Relaxed structures from a DFT study of these cases:
- the reaction Ga* + F* + Hacac(g) → Ga(acac)* + HF(g) at the added Ga atom (originally bonded to 6 F) on GaF3(01-12) with one added GaF3 unit
- the reaction Ga(acac)* + 2 F* → GaF2(acac)(g) at the added Ga atom (originally bonded to 6 F) on GaF3(01-12) with one added GaF3 unit
- the reaction Ga* + 3 F* → GaF3(g) at the added Ga atom (originally bonded to 6 F) on GaF3(01-12) with one added GaF3 unit
- the reaction Ga* + 3 F* + Hacac(g) → GaF2(acac)(g) + HF(g) at the added Ga atom (originally bonded to 6 F) on GaF3(01-12) with one added GaF3 unit
- the etch reaction GaF3(s) + Hacac(g) → GaF2(acac)(g) + HF(g) of bulk GaF3 (R-3c)
- the reaction Ga* + F* + Sn(acac)2(g) → Ga(acac)* + SnF(acac)(g) at the added Ga atom (originally bonded to 6 F) on GaF3(01-12) with one added GaF3 unit
- the reaction Ga* + 3 F* + Sn(acac)2(g) → GaF2(acac)(g) + SnF(acac)(g) at the added Ga atom (originally bonded to 6 F) on GaF3(01-12) with one added GaF3 unit
- the added Ga atom (originally bonded to 6 F) carrying 1 acac (the surface has 1 F fewer) on GaF3(01-12) with one added GaF3 unit

They can include metastable forms and reference structures, such as a clean host or a free molecule. Learned potentials proposed many of the starting structures, and made any amorphous part.

A slab (C5F146Ga49H7O2), relaxed in r2SCAN+rVV10 with the first 56 atoms held:
209
Lattice="14.2072 0 0 0.9766 14.1736 0 0 0 32.5" pbc="T T F"
F 6.819 0.623 6
F 13.922 0.623 6
F 3.511 4.167 6.001
F 10.614 4.166 6
F 7.306 7.71 6
F 14.411 7.71 6.001
F 3.999 11.253 6.001
F 11.103 11.253 6
F 2.131 0.551 7.268
F 9.235 0.551 7.268
F 4.355 1.89 7.332
F 11.459 1.89 7.331
F 5.927 4.095 7.269
F 13.031 4.095 7.268
F 1.047 5.433 7.332
F 8.151 5.433 7.331
F 2.62 7.638 7.269
F 9.723 7.638 7.268
F 4.843 8.977 7.332
F 11.947 8.977 7.331
F 6.415 11.182 7.269
F 13.519 11.181 7.269
F 1.536 12.52 7.332
F 8.639 12.52 7.331
Ga 0.254 0.226 7.605
Ga 7.357 0.226 7.605
Ga 4.05 3.77 7.606
Ga 11.153 3.77 7.605
Ga 0.742 7.313 7.606
Ga 7.846 7.313 7.605
Ga 4.538 10.857 7.606
Ga 11.642 10.857 7.605
Ga 3.792 0.278 8.02
Ga 10.896 0.278 8.02
Ga 0.484 3.821 8.02
Ga 7.588 3.821 8.02
Ga 4.28 7.365 8.02
Ga 11.384 7.365 8.02
Ga 0.973 10.908 8.02
Ga 8.076 10.908 8.02
F 7.137 2.047 8.249
F 14.241 2.047 8.249
F 2.252 3.317 8.225
F 9.355 3.317 8.225
F 3.829 5.591 8.25
F 10.933 5.591 8.249
F 6.048 6.86 8.226
F 13.151 6.86 8.225
F 7.626 9.134 8.249
F 14.729 9.134 8.25
F 2.74 10.403 8.226
F 9.844 10.403 8.225
F 4.318 12.678 8.249
F 11.421 12.678 8.249
F 6.536 13.947 8.225
F 13.639 13.947 8.225
F 4.571 3.449 9.467
F 11.673 3.442 9.463
F 1.27 6.983 9.462
F 8.365 6.988 9.465
F 5.065 10.532 9.462
F 12.136 10.56 9.499
F 1.757 14.078 9.462
F 8.853 14.082 9.469
F 3.422 0.882 9.71
F 10.522 0.867 9.714
F 7.213 4.421 9.711
F 14.317 4.426 9.709
F 3.91 7.964 9.712
F 11 7.962 9.704
F 7.719 11.513 9.712
F 14.815 11.514 9.707
F 2.957 11.517 10.845
F 5.767 0.894 10.863
F 12.873 0.884 10.85
F 1.014 2.245 10.869
F 8.115 2.246 10.877
F 2.462 4.431 10.86
F 9.562 4.432 10.861
F 4.81 5.787 10.879
F 11.91 5.775 10.851
F 6.26 7.973 10.867
F 13.366 7.959 10.852
F 1.522 9.319 10.859
F 8.605 9.329 10.872
F 10.065 11.526 10.923
F 5.301 12.878 10.872
F 12.403 12.864 10.924
Ga 0.466 0.464 11.212
Ga 7.572 0.468 11.223
Ga 4.265 4.011 11.219
Ga 11.366 4.006 11.216
Ga 0.964 7.553 11.21
Ga 8.067 7.555 11.218
Ga 4.757 11.1 11.212
Ga 11.867 11.088 11.3
Ga 4.027 0.475 11.482
Ga 11.13 0.469 11.484
Ga 0.717 4.015 11.473
Ga 7.821 4.018 11.48
Ga 11.618 7.547 11.457
Ga 4.517 7.562 11.48
Ga 1.216 11.096 11.471
Ga 8.314 11.106 11.483
F 2.218 0.058 11.825
F 9.317 0.06 11.837
F 3.732 2.305 11.844
F 10.832 2.304 11.831
F 6.011 3.6 11.833
F 13.117 3.599 11.828
F 0.434 5.844 11.841
F 7.526 5.846 11.839
F 2.711 7.138 11.834
F 9.809 7.13 11.829
F 4.225 9.388 11.84
F 11.314 9.355 11.836
F 13.636 10.635 11.806
F 6.5 10.68 11.815
F 0.923 12.925 11.835
F 8.005 12.937 11.84
F 0.104 1.114 12.976
F 7.198 1.114 12.991
F 3.893 4.649 12.993
F 10.998 4.646 12.989
F 0.601 8.186 12.984
F 7.709 8.186 12.994
F 4.388 11.738 12.978
F 11.583 11.646 13.092
F 4.561 0.141 13.242
F 11.686 0.175 13.23
F 1.262 3.681 13.232
F 8.358 3.681 13.24
F 12.147 7.137 13.2
F 5.054 7.215 13.239
F 1.789 10.735 13.211
F 8.823 10.751 13.233
F 12.433 9.438 14.345
F 13.378 4.587 14.441
F 6.755 11.657 14.431
F 13.92 11.655 14.382
F 2.062 13.074 14.424
F 2.478 1.034 14.455
F 9.573 1.06 14.457
F 4.845 2.447 14.508
F 11.964 2.457 14.484
F 6.266 4.574 14.454
F 1.564 5.984 14.505
F 8.649 5.986 14.47
F 2.98 8.118 14.47
F 10.083 8.086 14.547
F 5.352 9.521 14.474
F 9.123 13.083 14.473
Ga 0.676 0.687 14.66
Ga 7.779 0.703 14.678
Ga 4.466 4.246 14.682
Ga 11.577 4.249 14.678
Ga 1.179 7.788 14.67
Ga 8.262 7.78 14.688
Ga 4.963 11.325 14.665
Ga 12.14 11.255 14.872
Ga 11.91 7.756 15.024
Ga 4.273 0.672 15.105
Ga 11.379 0.673 15.091
Ga 0.964 4.209 15.081
Ga 8.071 4.224 15.094
Ga 4.781 7.768 15.093
Ga 1.458 11.323 15.05
Ga 8.564 11.311 15.089
F 13.738 7.304 15.339
F 10.367 10.835 15.327
F 13.251 0.235 15.369
F 6.128 0.263 15.381
F 0.514 2.365 15.419
F 7.614 2.381 15.44
F 2.821 3.801 15.387
F 9.934 3.821 15.385
F 6.619 7.31 15.379
F 8.082 9.447 15.434
F 1.005 9.46 15.436
F 3.318 10.861 15.35
F 4.797 12.993 15.437
F 11.869 13.044 15.369
F 4.309 5.922 15.451
F 11.442 5.937 15.453
F 12.691 10.79 16.588
F 3.887 1.204 16.719
F 11.063 1.273 16.697
F 0.586 4.737 16.701
F 7.713 4.8 16.698
F 4.447 8.34 16.71
F 11.648 8.368 16.697
F 1.213 11.929 16.672
F 8.151 11.871 16.685
H 1.439 6.722 17.337
H 2.828 7.572 18.116
O 13.87 8.309 18.074
Ga 12.583 9.637 18.101
C 1.777 7.308 18.197
C 0.909 8.502 18.396
C 1.431 9.683 18.895
F 11.062 9.653 18.921
H 1.643 6.632 19.048
H 2.497 9.722 19.066
O 13.611 10.902 19.055
H 1.02 12.901 19.145
C 14.881 10.825 19.196
C 1.326 12.045 19.747
H 2.411 11.968 19.755
H 0.962 12.216 20.763

A slab (C5F146Ga49H7O2), relaxed in r2SCAN+rVV10 with the first 56 atoms held:
209
Lattice="14.2072 0 0 0.9766 14.1736 0 0 0 32.5" pbc="T T F"
F 6.819 0.623 6
F 13.922 0.623 6
F 3.511 4.167 6.001
F 10.614 4.166 6
F 7.306 7.71 6
F 14.411 7.71 6.001
F 3.999 11.253 6.001
F 11.103 11.253 6
F 2.131 0.551 7.268
F 9.235 0.551 7.268
F 4.355 1.89 7.332
F 11.459 1.89 7.331
F 5.927 4.095 7.269
F 13.031 4.095 7.268
F 1.047 5.433 7.332
F 8.151 5.433 7.331
F 2.62 7.638 7.269
F 9.723 7.638 7.268
F 4.843 8.977 7.332
F 11.947 8.977 7.331
F 6.415 11.182 7.269
F 13.519 11.181 7.269
F 1.536 12.52 7.332
F 8.639 12.52 7.331
Ga 0.254 0.226 7.605
Ga 7.357 0.226 7.605
Ga 4.05 3.77 7.606
Ga 11.153 3.77 7.605
Ga 0.742 7.313 7.606
Ga 7.846 7.313 7.605
Ga 4.538 10.857 7.606
Ga 11.642 10.857 7.605
Ga 3.792 0.278 8.02
Ga 10.896 0.278 8.02
Ga 0.484 3.821 8.02
Ga 7.588 3.821 8.02
Ga 4.28 7.365 8.02
Ga 11.384 7.365 8.02
Ga 0.973 10.908 8.02
Ga 8.076 10.908 8.02
F 7.137 2.047 8.249
F 14.241 2.047 8.249
F 2.252 3.317 8.225
F 9.355 3.317 8.225
F 3.829 5.591 8.25
F 10.933 5.591 8.249
F 6.048 6.86 8.226
F 13.151 6.86 8.225
F 7.626 9.134 8.249
F 14.729 9.134 8.25
F 2.74 10.403 8.226
F 9.844 10.403 8.225
F 4.318 12.678 8.249
F 11.421 12.678 8.249
F 6.536 13.947 8.225
F 13.639 13.947 8.225
F 4.569 3.449 9.468
F 11.676 3.441 9.461
F 1.271 6.981 9.461
F 8.364 6.988 9.463
F 5.067 10.534 9.464
F 12.137 10.562 9.5
F 1.757 14.078 9.465
F 8.851 14.082 9.469
F 3.419 0.881 9.71
F 10.524 0.867 9.714
F 7.21 4.419 9.711
F 14.319 4.42 9.711
F 3.904 7.967 9.71
F 11.009 7.96 9.707
F 7.721 11.51 9.715
F 14.812 11.524 9.702
F 13.366 7.959 10.849
F 2.962 11.521 10.838
F 5.766 0.893 10.861
F 12.877 0.881 10.856
F 1.014 2.24 10.88
F 8.112 2.245 10.879
F 2.461 4.429 10.865
F 9.56 4.429 10.855
F 4.806 5.789 10.878
F 11.915 5.775 10.855
F 6.255 7.972 10.857
F 1.523 9.319 10.851
F 8.606 9.33 10.875
F 10.067 11.525 10.93
F 5.302 12.878 10.876
F 12.407 12.863 10.923
Ga 0.468 0.461 11.217
Ga 7.571 0.467 11.223
Ga 4.265 4.012 11.22
Ga 11.366 4.006 11.21
Ga 0.961 7.551 11.207
Ga 8.063 7.556 11.213
Ga 4.759 11.101 11.216
Ga 11.87 11.087 11.303
Ga 4.026 0.476 11.48
Ga 11.129 0.468 11.483
Ga 0.716 4.013 11.48
Ga 7.821 4.018 11.481
Ga 11.62 7.545 11.471
Ga 4.514 7.564 11.475
Ga 1.219 11.096 11.453
Ga 8.316 11.106 11.489
F 2.219 0.054 11.829
F 9.315 0.057 11.834
F 3.731 2.305 11.843
F 10.831 2.303 11.826
F 6.009 3.603 11.835
F 13.116 3.595 11.829
F 0.433 5.842 11.84
F 7.522 5.846 11.836
F 2.707 7.143 11.834
F 9.807 7.121 11.814
F 4.222 9.392 11.839
F 11.319 9.357 11.841
F 13.643 10.635 11.804
F 6.501 10.684 11.825
F 0.933 12.922 11.845
F 8.004 12.936 11.842
F 0.106 1.095 12.992
F 7.19 1.11 12.989
F 10.996 4.646 12.976
F 3.895 4.653 12.994
F 0.596 8.186 12.979
F 7.68 8.186 12.98
F 4.388 11.74 12.99
F 11.592 11.648 13.095
F 4.554 0.137 13.241
F 11.689 0.175 13.227
F 1.258 3.669 13.238
F 8.35 3.683 13.241
F 5.035 7.221 13.24
F 12.176 7.158 13.212
F 1.821 10.749 13.188
F 8.822 10.756 13.244
F 13.941 11.7 14.333
F 9.565 1.064 14.427
F 13.385 4.579 14.449
F 10.07 8.103 14.383
F 12.454 9.461 14.383
F 2.465 1.029 14.456
F 4.842 2.448 14.48
F 11.976 2.454 14.455
F 6.269 4.572 14.479
F 1.543 5.978 14.478
F 8.655 5.983 14.478
F 2.956 8.105 14.514
F 5.312 9.531 14.476
F 6.754 11.641 14.476
F 9.119 13.083 14.489
F 2.052 13.075 14.552
Ga 0.663 0.71 14.687
Ga 7.775 0.705 14.676
Ga 4.467 4.244 14.681
Ga 11.576 4.24 14.663
Ga 1.149 7.773 14.668
Ga 8.278 7.783 14.662
Ga 4.954 11.333 14.682
Ga 12.162 11.272 14.877
Ga 11.866 7.775 15.042
Ga 1.449 11.303 15.008
Ga 4.272 0.682 15.097
Ga 11.366 0.692 15.082
Ga 0.964 4.22 15.09
Ga 8.08 4.222 15.103
Ga 4.781 7.761 15.094
Ga 8.584 11.303 15.104
F 10.396 10.851 15.343
F 6.124 0.262 15.376
F 13.238 0.252 15.387
F 7.61 2.379 15.444
F 2.82 3.802 15.385
F 9.934 3.789 15.366
F 11.427 5.912 15.419
F 6.627 7.32 15.352
F 13.73 7.337 15.404
F 8.113 9.436 15.445
F 0.977 9.479 15.369
F 3.288 10.898 15.382
F 4.793 13.004 15.443
F 11.869 13.064 15.36
F 0.513 2.382 15.451
F 4.307 5.918 15.451
F 12.812 10.901 16.58
F 3.901 1.245 16.702
F 11.025 1.314 16.672
F 0.604 4.78 16.708
F 7.752 4.799 16.714
F 4.476 8.331 16.716
F 11.426 8.266 16.662
F 1.051 11.797 16.695
F 8.188 11.847 16.711
H 2.403 7.804 17.409
H 1.387 6.452 18.045
Ga 13.927 11.034 18.127
C 1.753 7.461 18.218
O 0.968 9.671 18.209
C 0.645 8.432 18.441
C 13.609 8.001 18.872
F 13.979 12.597 18.862
H 13.462 6.936 18.982
H 2.399 7.451 19.102
O 12.577 10.125 19.086
H 10.43 8.747 19.164
C 12.536 8.848 19.186
H 11.211 7.211 19.623
C 11.257 8.293 19.709
H 11.152 8.581 20.759

A slab (C5F146Ga49H7O2), relaxed in r2SCAN+rVV10 with the first 56 atoms held:
209
Lattice="14.2072 0 0 0.9766 14.1736 0 0 0 32.5" pbc="T T F"
F 6.819 0.623 6
F 13.922 0.623 6
F 3.511 4.167 6.001
F 10.614 4.166 6
F 7.306 7.71 6
F 14.411 7.71 6.001
F 3.999 11.253 6.001
F 11.103 11.253 6
F 2.131 0.551 7.268
F 9.235 0.551 7.268
F 4.355 1.89 7.332
F 11.459 1.89 7.331
F 5.927 4.095 7.269
F 13.031 4.095 7.268
F 1.047 5.433 7.332
F 8.151 5.433 7.331
F 2.62 7.638 7.269
F 9.723 7.638 7.268
F 4.843 8.977 7.332
F 11.947 8.977 7.331
F 6.415 11.182 7.269
F 13.519 11.181 7.269
F 1.536 12.52 7.332
F 8.639 12.52 7.331
Ga 0.254 0.226 7.605
Ga 7.357 0.226 7.605
Ga 4.05 3.77 7.606
Ga 11.153 3.77 7.605
Ga 0.742 7.313 7.606
Ga 7.846 7.313 7.605
Ga 4.538 10.857 7.606
Ga 11.642 10.857 7.605
Ga 3.792 0.278 8.02
Ga 10.896 0.278 8.02
Ga 0.484 3.821 8.02
Ga 7.588 3.821 8.02
Ga 4.28 7.365 8.02
Ga 11.384 7.365 8.02
Ga 0.973 10.908 8.02
Ga 8.076 10.908 8.02
F 7.137 2.047 8.249
F 14.241 2.047 8.249
F 2.252 3.317 8.225
F 9.355 3.317 8.225
F 3.829 5.591 8.25
F 10.933 5.591 8.249
F 6.048 6.86 8.226
F 13.151 6.86 8.225
F 7.626 9.134 8.249
F 14.729 9.134 8.25
F 2.74 10.403 8.226
F 9.844 10.403 8.225
F 4.318 12.678 8.249
F 11.421 12.678 8.249
F 6.536 13.947 8.225
F 13.639 13.947 8.225
F 4.575 3.438 9.46
F 11.672 3.443 9.46
F 1.227 7.022 9.513
F 8.375 6.991 9.461
F 5.071 10.535 9.459
F 12.142 10.559 9.498
F 1.756 14.062 9.457
F 8.853 14.081 9.466
F 3.41 0.88 9.708
F 10.513 0.872 9.709
F 7.209 4.425 9.708
F 14.309 4.415 9.706
F 3.922 7.97 9.709
F 11.037 7.964 9.716
F 7.714 11.519 9.709
F 14.786 11.522 9.696
F 12.869 0.876 10.844
F 2.459 4.41 10.845
F 2.955 11.519 10.811
F 5.76 0.89 10.854
F 1.008 2.224 10.858
F 8.109 2.248 10.873
F 9.56 4.433 10.85
F 4.833 5.78 10.861
F 11.917 5.783 10.87
F 6.269 7.981 10.851
F 1.512 9.31 10.911
F 8.608 9.34 10.864
F 10.062 11.535 10.917
F 5.293 12.877 10.877
F 12.397 12.87 10.917
F 13.382 7.98 10.959
Ga 0.462 0.455 11.201
Ga 7.565 0.473 11.217
Ga 4.266 4.015 11.205
Ga 11.366 4.013 11.21
Ga 8.07 7.561 11.21
Ga 4.75 11.096 11.208
Ga 0.974 7.538 11.335
Ga 11.862 11.091 11.287
Ga 1.209 11.094 11.424
Ga 4.02 0.477 11.475
Ga 11.12 0.477 11.475
Ga 0.713 3.998 11.464
Ga 7.819 4.024 11.475
Ga 4.531 7.557 11.478
Ga 11.626 7.555 11.491
Ga 8.309 11.112 11.479
F 2.211 0.053 11.827
F 9.309 0.064 11.837
F 3.734 2.304 11.838
F 10.823 2.307 11.825
F 6.01 3.598 11.827
F 13.108 3.573 11.814
F 7.53 5.851 11.835
F 2.748 7.087 11.813
F 9.81 7.138 11.824
F 4.226 9.391 11.833
F 6.495 10.692 11.821
F 13.632 10.667 11.831
F 0.928 12.921 11.836
F 8.002 12.943 11.838
F 0.416 5.802 11.851
F 11.308 9.376 11.852
F 0.081 1.069 12.981
F 7.174 1.118 12.984
F 10.981 4.647 12.977
F 3.884 4.654 12.972
F 7.714 8.205 12.977
F 4.364 11.747 12.981
F 0.727 8.073 13.14
F 11.573 11.678 13.078
F 4.548 0.135 13.239
F 11.679 0.186 13.224
F 1.254 3.585 13.206
F 8.354 3.675 13.231
F 5.094 7.222 13.223
F 12.12 7.179 13.247
F 1.837 10.803 13.155
F 8.824 10.775 13.233
F 2.448 1.004 14.433
F 9.55 1.089 14.425
F 6.267 4.562 14.44
F 13.367 4.572 14.393
F 1.555 5.894 14.372
F 3.035 8.155 14.411
F 12.432 9.503 14.439
F 6.748 11.699 14.418
F 4.831 2.447 14.477
F 11.96 2.465 14.479
F 8.654 5.986 14.458
F 10.071 8.108 14.528
F 5.342 9.561 14.466
F 13.917 11.73 14.452
F 9.108 13.104 14.501
Ga 0.642 0.722 14.674
Ga 7.755 0.723 14.671
Ga 4.462 4.253 14.653
Ga 11.566 4.264 14.665
Ga 8.265 7.789 14.669
Ga 4.958 11.342 14.662
F 2.027 13.07 14.652
Ga 12.091 11.298 14.845
Ga 1.472 11.277 14.942
Ga 0.959 4.223 15.021
Ga 1.284 7.681 14.969
Ga 4.257 0.687 15.086
Ga 11.342 0.716 15.068
Ga 8.071 4.236 15.083
Ga 4.764 7.782 15.089
Ga 11.903 7.77 15.091
Ga 8.536 11.32 15.086
F 6.625 7.312 15.342
F 0.954 9.537 15.291
F 10.347 10.872 15.346
F 11.827 13.085 15.337
F 6.107 0.279 15.385
F 13.218 0.258 15.391
F 0.509 2.377 15.436
F 7.598 2.39 15.445
F 2.824 3.793 15.375
F 9.922 3.797 15.366
F 4.332 5.919 15.432
F 13.706 7.289 15.37
F 8.064 9.463 15.418
F 3.287 10.911 15.39
F 4.788 13.002 15.445
F 11.418 5.909 15.464
F 3.856 1.238 16.692
F 11.023 1.269 16.692
F 0.543 4.69 16.661
F 7.713 4.802 16.693
O 1.999 7.265 16.652
F 11.585 8.29 16.741
F 4.596 8.379 16.725
F 12.593 11.025 16.679
F 8.123 11.855 16.695
F 1.071 11.685 16.762
H 2.988 4.99 17.508
C 1.777 6.714 17.777
O 14.523 9.135 17.804
Ga 13.997 10.846 17.824
C 2.821 5.765 18.254
H 3.752 6.331 18.354
C 0.682 7.003 18.624
C 14.177 8.174 18.63
H 12.149 8.585 18.968
H 2.562 5.309 19.205
F 13.783 11.774 19.257
H 0.468 6.285 19.402
C 13.054 8.432 19.566
H 13.239 9.341 20.147
H 12.887 7.602 20.248

A slab (C5F146Ga49H7O2), relaxed in r2SCAN+rVV10 with the first 56 atoms held:
209
Lattice="14.2072 0 0 0.9766 14.1736 0 0 0 32.5" pbc="T T F"
F 6.819 0.623 6
F 13.922 0.623 6
F 3.511 4.167 6.001
F 10.614 4.166 6
F 7.306 7.71 6
F 14.411 7.71 6.001
F 3.999 11.253 6.001
F 11.103 11.253 6
F 2.131 0.551 7.268
F 9.235 0.551 7.268
F 4.355 1.89 7.332
F 11.459 1.89 7.331
F 5.927 4.095 7.269
F 13.031 4.095 7.268
F 1.047 5.433 7.332
F 8.151 5.433 7.331
F 2.62 7.638 7.269
F 9.723 7.638 7.268
F 4.843 8.977 7.332
F 11.947 8.977 7.331
F 6.415 11.182 7.269
F 13.519 11.181 7.269
F 1.536 12.52 7.332
F 8.639 12.52 7.331
Ga 0.254 0.226 7.605
Ga 7.357 0.226 7.605
Ga 4.05 3.77 7.606
Ga 11.153 3.77 7.605
Ga 0.742 7.313 7.606
Ga 7.846 7.313 7.605
Ga 4.538 10.857 7.606
Ga 11.642 10.857 7.605
Ga 3.792 0.278 8.02
Ga 10.896 0.278 8.02
Ga 0.484 3.821 8.02
Ga 7.588 3.821 8.02
Ga 4.28 7.365 8.02
Ga 11.384 7.365 8.02
Ga 0.973 10.908 8.02
Ga 8.076 10.908 8.02
F 7.137 2.047 8.249
F 14.241 2.047 8.249
F 2.252 3.317 8.225
F 9.355 3.317 8.225
F 3.829 5.591 8.25
F 10.933 5.591 8.249
F 6.048 6.86 8.226
F 13.151 6.86 8.225
F 7.626 9.134 8.249
F 14.729 9.134 8.25
F 2.74 10.403 8.226
F 9.844 10.403 8.225
F 4.318 12.678 8.249
F 11.421 12.678 8.249
F 6.536 13.947 8.225
F 13.639 13.947 8.225
F 11.671 3.449 9.465
F 4.577 3.45 9.468
F 1.247 6.989 9.484
F 8.355 6.995 9.467
F 5.076 10.521 9.454
F 12.139 10.557 9.494
F 1.728 14.102 9.492
F 8.854 14.081 9.463
F 3.423 0.888 9.706
F 10.525 0.881 9.709
F 7.212 4.43 9.708
F 14.327 4.403 9.719
F 3.929 7.964 9.715
F 10.999 7.989 9.69
F 7.717 11.516 9.711
F 14.792 11.495 9.701
F 5.765 0.894 10.844
F 11.906 5.785 10.846
F 2.957 11.5 10.823
F 12.876 0.9 10.914
F 1.016 2.224 10.918
F 8.112 2.256 10.871
F 2.469 4.415 10.867
F 9.561 4.447 10.866
F 4.841 5.782 10.891
F 6.267 7.993 10.906
F 13.372 7.96 10.94
F 1.514 9.296 10.855
F 8.598 9.338 10.878
F 10.064 11.539 10.918
F 5.314 12.867 10.855
F 12.392 12.871 10.904
Ga 7.564 0.477 11.212
Ga 4.269 4.006 11.221
Ga 11.368 4.012 11.218
Ga 8.063 7.56 11.223
Ga 4.756 11.095 11.194
Ga 0.466 0.449 11.291
Ga 0.985 7.528 11.263
Ga 11.868 11.1 11.287
Ga 11.6 7.564 11.427
Ga 1.213 11.073 11.447
Ga 4.028 0.466 11.47
Ga 11.119 0.48 11.474
Ga 0.722 3.993 11.491
Ga 7.82 4.027 11.474
Ga 4.524 7.556 11.487
Ga 8.314 11.118 11.482
F 2.24 0.012 11.809
F 9.3 0.066 11.821
F 10.81 2.316 11.824
F 6.017 3.597 11.836
F 13.111 3.597 11.835
F 7.514 5.854 11.845
F 2.749 7.082 11.816
F 9.794 7.127 11.794
F 4.228 9.388 11.843
F 11.291 9.375 11.817
F 13.624 10.636 11.826
F 6.502 10.684 11.821
F 0.891 12.892 11.799
F 8 12.945 11.841
F 3.747 2.295 11.851
F 0.431 5.814 11.856
F 7.173 1.132 12.978
F 3.904 4.646 12.999
F 10.999 4.656 12.996
F 0.776 8.1 13.046
F 7.797 8.198 13.031
F 4.379 11.742 12.958
F 0.187 1.031 13.086
F 11.585 11.667 13.09
F 4.591 0.118 13.225
F 11.611 0.151 13.217
F 1.285 3.659 13.244
F 8.357 3.69 13.239
F 11.92 7.153 13.203
F 1.789 10.682 13.171
F 8.859 10.778 13.233
F 5.041 7.248 13.271
F 2.012 12.973 14.176
F 12.29 9.457 14.347
F 2.506 0.985 14.431
F 9.534 1.104 14.418
F 8.677 6.012 14.431
F 6.772 11.694 14.376
F 13.926 11.815 14.441
F 4.87 2.444 14.505
F 11.911 2.455 14.455
F 13.388 4.51 14.453
F 6.268 4.59 14.462
F 1.7 5.904 14.522
F 5.358 9.543 14.521
F 9.119 13.114 14.486
F 2.973 8.211 14.589
Ga 4.988 11.343 14.625
Ga 7.752 0.739 14.665
Ga 4.467 4.246 14.686
Ga 11.583 4.247 14.679
Ga 8.277 7.786 14.744
Ga 1.224 7.673 14.838
Ga 0.713 0.585 14.855
F 13.695 7.043 14.927
Ga 12.121 11.305 14.86
Ga 11.961 7.712 15.021
Ga 1.477 11.374 14.964
Ga 4.269 0.678 15.068
Ga 11.319 0.698 15.065
Ga 0.991 4.177 15.091
Ga 8.079 4.248 15.079
Ga 4.779 7.77 15.124
F 10.101 8.064 15.071
F 14.786 9.567 15.077
Ga 8.562 11.346 15.075
F 13.127 0.241 15.279
F 3.305 10.898 15.311
F 6.122 0.271 15.384
F 2.862 3.745 15.427
F 9.93 3.841 15.388
F 6.63 7.315 15.403
F 8.05 9.489 15.4
F 10.366 10.878 15.389
F 4.814 12.978 15.445
F 11.793 13.061 15.392
F 0.537 2.354 15.453
F 7.599 2.411 15.45
F 4.318 5.925 15.462
F 11.468 5.915 15.519
O 1.994 13.724 16.441
F 12.857 10.84 16.533
F 3.92 1.161 16.718
F 10.978 1.285 16.68
F 0.621 4.747 16.701
F 7.746 4.866 16.676
F 1.093 7.984 16.717
F 12.521 8.337 16.68
F 8.105 11.866 16.677
F 4.513 8.329 16.763
O 1.277 11.03 16.893
Ga 14.091 9.481 17.039
H 1.651 1.694 17.695
C 2.357 13.749 17.65
H 3.076 9.376 17.934
C 2.142 11.265 17.91
C 2.571 12.507 18.3
C 1.559 0.854 18.377
C 2.597 10.061 18.642
F 13.899 9.46 18.765
H 2.428 0.813 19.032
H 0.675 1 19.007
H 1.754 9.535 19.095
H 3.135 12.536 19.221
H 3.312 10.324 19.416
